K2Na2Pb2P3N (Fmm2)

This crystal was built from KLiPbN2 (P-4m2; itself a randomly generated crystal) by replacing Li by Na, then replacing 75% of the N by P in an ordered pattern.

How was it computed?
Structure relaxed by PBE in the program Quantum ESPRESSO. Relaxed separately: the machine-learned potential PET-MAD-S 1.6.

Computing times, on virtual CPUs of a shared server
Method | k-points | One run
PBE (Quantum ESPRESSO) | 5×5×5 | 2.9 min on 8 CPUs
PET-MAD-S 1.6 | n/a | under 1 s on 1 CPU
One run is the wall time to compute the 10-atom cell from scratch, at fixed geometry with those k-points, plus any analysis of its bands, orbitals and charges, which differs between methods.

A machine-learned potential finds that this structure, once disturbed, distorts and gains at least 11 meV per atom. The density of states is a broadened average over interpolated bands, and can be 20% or more from the value at the Fermi level itself. The formation energy's elemental references include orthorhombic P. A review of the runs doubts the density of states, as the average over energy may be centred away from the program's own Fermi level.

Where are the atoms?
The crystal is orthorhombic, Fmm2 (No. 42), with a = 8.705 Å, b = 9.104 Å, c = 14.901 Å. Its sites are Na 8c (0, 0.251, 0.4873); P 4a (0, 0, 0.3848), 8b (1/4, 1/4, 0.1025); N 4a (0, 0, 0.9212); K 8c (0, 0.295, 0.2608); Pb 8d (0.266, 0, 0.4964).

What is known of its stability?
At 0 K, PET-MAD-S 1.6 finds almost no stiffness against one strain. In PBE it is unstable against its elements.

What does the calculation predict?
Method | Formation energy (eV/atom) | Volume per atom (Å³) | Density of states within 0.4 eV of E_F (states/eV per atom)
PBE | 0.088 | 29.52 | 0.38
PET-MAD-S 1.6 | −0.027 | 28.61 | n/a

It has no band gap in PBE, and the states at the Fermi level are mainly P p. Local-orbital PBE in the program CP2K has no result, as its relaxation didn't settle in 14 steps.